Relaxed structures from a DFT study of these cases:
- Os (P63/mmc)
- pseudomorphic Os on Pd(100)

They can include metastable forms and reference structures, such as a clean host or a free molecule. Learned potentials proposed many of the starting structures, and made any amorphous part.

Whole layers (OsPd9, net moment 3.8 μB), relaxed in r2SCAN+rVV10 with the first 2 atoms held:
10
Lattice="2.7509 0 0 0 2.7509 0 0 0 37.6" pbc="T T F"
Pd 0 0 2
Pd 1.375 1.375 3.945
Pd 0 0 5.886
Pd 1.375 1.375 7.84
Pd 0 0 9.793
Pd 1.375 1.375 11.738
Pd 0 0 13.685
Pd 1.375 1.375 15.653
Pd 0 0 17.662
Os 1.375 1.375 19.457

Whole layers (OsPd9), relaxed in PBEsol with the first 2 atoms held:
10
Lattice="2.7403 0 0 0 2.7403 0 0 0 37.4549" pbc="T T F"
Pd 0 0 1.992
Pd 1.37 1.37 3.93
Pd 0 0 5.861
Pd 1.37 1.37 7.795
Pd 0 0 9.729
Pd 1.37 1.37 11.665
Pd 0 0 13.606
Pd 1.37 1.37 15.564
Pd 0 0 17.558
Os 1.37 1.37 19.348

Whole layers (OsPd9), relaxed in rev-vdW-DF2 with the first 2 atoms held:
10
Lattice="2.769 0 0 0 2.769 0 0 0 37.8474" pbc="T T F"
Pd 0 0 2.013
Pd 1.385 1.385 3.971
Pd 0 0 5.923
Pd 1.385 1.385 7.877
Pd 0 0 9.832
Pd 1.385 1.385 11.788
Pd 0 0 13.749
Pd 1.385 1.385 15.729
Pd 0 0 17.741
Os 1.385 1.385 19.544

Whole layers (OsPd9, net moment 2.1 μB), relaxed in RPBE with the first 2 atoms held:
10
Lattice="2.8144 0 0 0 2.8144 0 0 0 38.4671" pbc="T T F"
Pd 0 0 2.046
Pd 1.407 1.407 4.036
Pd 0 0 6.019
Pd 1.407 1.407 8.01
Pd 0 0 10
Pd 1.407 1.407 11.989
Pd 0 0 13.982
Pd 1.407 1.407 15.994
Pd 0 0 18.047
Os 1.407 1.407 19.841

Whole layers (Os2Pd9, net moment 2.9 μB), relaxed in r2SCAN+rVV10 with the first 2 atoms held:
11
Lattice="2.7509 0 0 0 2.7509 0 0 0 37.6" pbc="T T F"
Pd 0 0 2
Pd 1.375 1.375 3.945
Pd 0 0 5.886
Pd 1.375 1.375 7.839
Pd 0 0 9.793
Pd 1.375 1.375 11.739
Pd 0 0 13.684
Pd 1.375 1.375 15.644
Pd 0 0 17.617
Os 1.375 1.375 19.596
Os 0 0 21.236

Whole layers (Os2Pd9), relaxed in PBEsol with the first 2 atoms held:
11
Lattice="2.7403 0 0 0 2.7403 0 0 0 37.4549" pbc="T T F"
Pd 0 0 1.992
Pd 1.37 1.37 3.93
Pd 0 0 5.865
Pd 1.37 1.37 7.803
Pd 0 0 9.74
Pd 1.37 1.37 11.678
Pd 0 0 13.618
Pd 1.37 1.37 15.569
Pd 0 0 17.534
Os 1.37 1.37 19.501
Os 0 0 21.157

Whole layers (Os2Pd9), relaxed in rev-vdW-DF2 with the first 2 atoms held:
11
Lattice="2.769 0 0 0 2.769 0 0 0 37.8474" pbc="T T F"
Pd 0 0 2.013
Pd 1.385 1.385 3.971
Pd 0 0 5.923
Pd 1.385 1.385 7.88
Pd 0 0 9.836
Pd 1.385 1.385 11.792
Pd 0 0 13.752
Pd 1.385 1.385 15.723
Pd 0 0 17.707
Os 1.385 1.385 19.692
Os 0 0 21.346

Whole layers (Os2Pd9, net moment 1.8 μB), relaxed in RPBE with the first 2 atoms held:
11
Lattice="2.8144 0 0 0 2.8144 0 0 0 38.4671" pbc="T T F"
Pd 0 0 2.046
Pd 1.407 1.407 4.036
Pd 0 0 6.02
Pd 1.407 1.407 8.012
Pd 0 0 10.005
Pd 1.407 1.407 11.994
Pd 0 0 13.986
Pd 1.407 1.407 15.992
Pd 0 0 18.008
Os 1.407 1.407 20.021
Os 0 0 21.643

Whole layers (Os3Pd9, net moment 3.2 μB), relaxed in r2SCAN+rVV10 with the first 2 atoms held:
12
Lattice="2.7509 0 0 0 2.7509 0 0 0 37.6" pbc="T T F"
Pd 0 0 2
Pd 1.375 1.375 3.945
Pd 0 0 5.886
Pd 1.376 1.376 7.84
Pd 0.001 0.001 9.793
Pd 1.377 1.377 11.741
Pd 0.002 0.002 13.686
Pd 1.378 1.378 15.648
Pd 0.003 0.003 17.639
Os 1.378 1.378 19.523
Os 0.003 0.003 21.423
Os 1.378 1.378 23.186

Whole layers (Os3Pd9), relaxed in PBEsol with the first 2 atoms held:
12
Lattice="2.7403 0 0 0 2.7403 0 0 0 37.4549" pbc="T T F"
Pd 0 0 1.992
Pd 1.37 1.37 3.93
Pd 0 0 5.862
Pd 1.37 1.37 7.798
Pd 0 0 9.733
Pd 1.371 1.371 11.671
Pd 0.001 0.001 13.612
Pd 1.371 1.371 15.564
Pd 0.001 0.001 17.548
Os 1.371 1.371 19.432
Os 0.001 0.001 21.329
Os 1.371 1.371 23.104

Whole layers (Os3Pd9), relaxed in rev-vdW-DF2 with the first 2 atoms held:
12
Lattice="2.769 0 0 0 2.769 0 0 0 37.8474" pbc="T T F"
Pd 0 0 2.013
Pd 1.385 1.385 3.971
Pd 0 0 5.923
Pd 1.385 1.385 7.88
Pd 0 0 9.835
Pd 1.384 1.384 11.794
Pd 0 0 13.755
Pd 1.384 1.384 15.729
Pd 0 0 17.731
Os 1.384 1.384 19.628
Os 0 0 21.532
Os 1.384 1.384 23.31

Whole layers (Os3Pd9, net moment 1.9 μB), relaxed in RPBE with the first 2 atoms held:
12
Lattice="2.8144 0 0 0 2.8144 0 0 0 38.4671" pbc="T T F"
Pd 0 0 2.046
Pd 1.407 1.407 4.036
Pd 0 0 6.019
Pd 1.407 1.407 8.012
Pd 0 0 10.003
Pd 1.407 1.407 11.994
Pd 0 0 13.988
Pd 1.407 1.407 15.994
Pd 0 0 18.032
Os 1.407 1.407 19.93
Os 0 0 21.846
Os 1.407 1.407 23.596

Whole layers (OsPd9, net moment 2.4 μB), relaxed in r2SCAN+rVV10 with the first 2 atoms held:
10
Lattice="2.7509 0 0 0 2.7509 0 0 0 37.6" pbc="T T F"
Pd 0 0 2
Pd 1.375 1.375 3.945
Pd 0 0 5.887
Pd 1.375 1.375 7.84
Pd 0 0 9.785
Pd 1.375 1.375 11.737
Pd 0 0 13.706
Pd 1.375 1.375 15.682
Os 0 0 17.532
Pd 1.375 1.375 19.345

Whole layers (OsPd9), relaxed in PBEsol with the first 2 atoms held:
10
Lattice="2.7403 0 0 0 2.7403 0 0 0 37.4549" pbc="T T F"
Pd 0 0 1.992
Pd 1.37 1.37 3.93
Pd 0 0 5.859
Pd 1.37 1.37 7.792
Pd 0 0 9.725
Pd 1.37 1.37 11.67
Pd 0 0 13.628
Pd 1.37 1.37 15.6
Os 0 0 17.449
Pd 1.37 1.37 19.258

Whole layers (OsPd9), relaxed in rev-vdW-DF2 with the first 2 atoms held:
10
Lattice="2.769 0 0 0 2.769 0 0 0 37.8474" pbc="T T F"
Pd 0 0 2.013
Pd 1.385 1.385 3.971
Pd 0 0 5.921
Pd 1.385 1.385 7.875
Pd 0 0 9.829
Pd 1.385 1.385 11.795
Pd 0 0 13.774
Pd 1.385 1.385 15.763
Os 0 0 17.623
Pd 1.385 1.385 19.447

Whole layers (OsPd9, net moment 1.4 μB), relaxed in RPBE with the first 2 atoms held:
10
Lattice="2.8144 0 0 0 2.8144 0 0 0 38.4671" pbc="T T F"
Pd 0 0 2.046
Pd 1.407 1.407 4.036
Pd 0 0 6.019
Pd 1.407 1.407 8.008
Pd 0 0 9.996
Pd 1.407 1.407 11.996
Pd 0 0 14.01
Pd 1.407 1.407 16.034
Os 0 0 17.897
Pd 1.407 1.407 19.722
